Relaxed structures from a DFT study of these cases:
- the reaction Al* + CO(g) → Al(CO)* at a top Al atom (originally bonded to 3 F and 3 O) on fluorinated α-Al2O3(0001), with 10.2 F per nm²
- the reaction Al(CO)* + 3 F* → Al vacancy + AlF3(CO)(g) at a top Al atom (originally bonded to 3 F and 3 O) on fluorinated α-Al2O3(0001), with 10.2 F per nm²
- the reaction Al* + 3 F* → Al vacancy + AlF3(g) at a top Al atom (originally bonded to 3 F and 3 O) on fluorinated α-Al2O3(0001), with 10.2 F per nm²
- the reaction Al* + 3 F* + CO(g) → Al vacancy + AlF3(CO)(g) at a top Al atom (originally bonded to 3 F and 3 O) on fluorinated α-Al2O3(0001), with 10.2 F per nm²
- a top Al atom (originally bonded to 3 F and 3 O) carrying 1 CO on fluorinated α-Al2O3(0001), with 10.2 F per nm²

They can include metastable forms and reference structures, such as a clean host or a free molecule. Learned potentials proposed many of the starting structures, and made any amorphous part.

A slab (Al56CF28O71), relaxed in r2SCAN+rVV10 with the first 42 atoms held:
156
Lattice="12.5758 0 0 -6.2879 10.891 0 0 0 30" pbc="T T F"
F 8.126 1.446 6.001
F 3.639 3.002 6.001
F -0.848 4.56 6
F 7.23 6.113 6.001
F 2.74 7.672 6
F -1.755 9.225 6
F 6.331 10.783 6
Al 0.031 0.167 7.603
Al 8.114 1.724 7.604
Al 3.624 3.28 7.603
Al -0.867 4.836 7.604
Al 7.217 6.391 7.604
Al 2.726 7.947 7.604
Al -1.766 9.503 7.603
F 8.436 0.029 8.319
F 3.944 1.584 8.319
F -0.547 3.14 8.318
F 7.538 4.697 8.318
F 3.046 6.253 8.318
F -1.445 7.808 8.318
F 6.639 9.364 8.318
O 11.106 0.622 8.385
O 1.325 1.072 8.357
O 6.614 2.178 8.385
O 9.409 2.628 8.357
O 2.123 3.734 8.385
O 4.918 4.184 8.357
O -2.368 5.29 8.385
O 0.427 5.74 8.357
O 5.716 6.846 8.385
O -4.065 7.295 8.357
O 1.225 8.402 8.385
O 4.02 8.852 8.357
O -3.267 9.957 8.384
O -0.472 10.407 8.357
Al 5.508 1.033 9.221
Al 1.017 2.589 9.221
Al 9.102 4.145 9.221
Al 4.61 5.701 9.221
Al 0.118 7.257 9.221
Al -4.372 8.813 9.221
Al 3.712 10.369 9.221
Al 2.668 0.476 9.543
Al 10.749 2.027 9.539
Al 6.248 3.58 9.55
Al 1.77 5.135 9.543
Al -2.729 6.694 9.537
Al 5.358 8.247 9.542
Al 0.869 9.808 9.537
O 4.298 0.107 10.468
O 6.818 0.518 10.491
O 9.613 0.906 10.476
O -0.205 1.669 10.462
O 2.323 2.081 10.49
O 5.123 2.451 10.479
O 7.878 3.229 10.469
O 10.406 3.646 10.487
O 0.629 4.011 10.469
O 3.387 4.778 10.463
O 5.921 5.195 10.481
O 8.71 5.572 10.477
O -1.111 6.336 10.46
O 1.423 6.751 10.476
O 4.222 7.123 10.464
O 6.989 7.889 10.471
O -3.068 8.302 10.488
O -0.27 8.685 10.464
O 2.498 9.445 10.463
O 5.021 9.866 10.487
O -4.754 10.238 10.469
Al 0.028 0.018 11.288
Al 8.082 1.572 11.303
Al 3.605 3.123 11.332
Al -0.881 4.681 11.283
Al 7.185 6.23 11.304
Al 2.712 7.777 11.291
Al -1.782 9.351 11.281
Al 0.9 2.603 11.834
Al 8.948 4.172 11.813
Al 4.463 5.69 11.826
Al -0.002 7.248 11.799
Al -4.496 8.802 11.82
Al 3.593 10.351 11.801
Al 5.38 1.047 11.852
O 11.179 0.507 12.629
O 9.183 2.522 12.628
O 2.193 3.604 12.649
O 4.7 4.055 12.619
O 0.194 5.607 12.603
O 5.767 6.738 12.618
O -1.502 7.927 12.636
O 1.28 8.291 12.595
O 3.803 8.701 12.632
O 6.569 9.473 12.634
O -3.196 9.849 12.613
O 8.398 0.147 12.658
O 1.07 0.959 12.659
O 3.861 1.668 12.658
O 6.7 2.035 12.656
O -0.636 3.224 12.655
O 7.46 4.804 12.695
O -2.332 5.164 12.676
O 2.954 6.355 12.656
O 8.306 7.139 12.663
O -0.676 10.282 12.695
Al 10.749 2.08 13.443
Al 0.961 9.879 13.515
Al 2.683 0.549 13.552
Al 6.255 3.648 13.639
Al 1.819 5.197 13.65
Al -2.63 6.817 13.564
Al 5.425 8.342 13.57
Al 8.065 1.57 13.93
Al -0.916 4.694 13.875
Al 7.063 6.245 13.895
Al 2.589 7.772 13.878
Al -1.874 9.331 13.876
Al 6.195 10.85 13.901
Al 3.519 3.099 13.96
F 6.99 0.381 14.703
F 5.086 2.725 14.719
O 10.529 3.511 14.75
F 0.593 4.278 14.695
O 1.467 6.686 14.733
O 6.783 7.782 14.731
O -3.014 8.228 14.711
O 2.252 9.31 14.708
O 5.038 9.742 14.703
F -2.249 10.803 14.723
O 2.478 1.927 14.785
O 7.643 3.077 14.77
O 3.194 4.656 14.771
O 5.986 5.133 14.763
O -1.33 6.199 14.757
F 4.149 7.245 14.805
F -0.342 8.823 14.809
O 9.67 1.175 14.899
O -4.837 10.52 14.876
O -0.393 1.455 15.01
F 8.624 5.647 15.002
Al 8.929 3.971 15.411
Al 3.523 10.295 15.384
Al 4.473 5.549 15.526
Al -0.031 7.104 15.516
Al -4.533 8.792 15.452
Al 1.257 1.272 15.788
Al 10.973 2.306 16.137
F 9.421 3.239 16.894
F -0.488 3.268 16.941
F 3.498 10.302 17.045
F 4.481 5.804 17.14
F -0.086 7.356 17.127
F -4.504 8.805 17.093
F 1.174 1.087 17.411
C 10.996 1.177 17.93
O 11.123 0.854 18.992
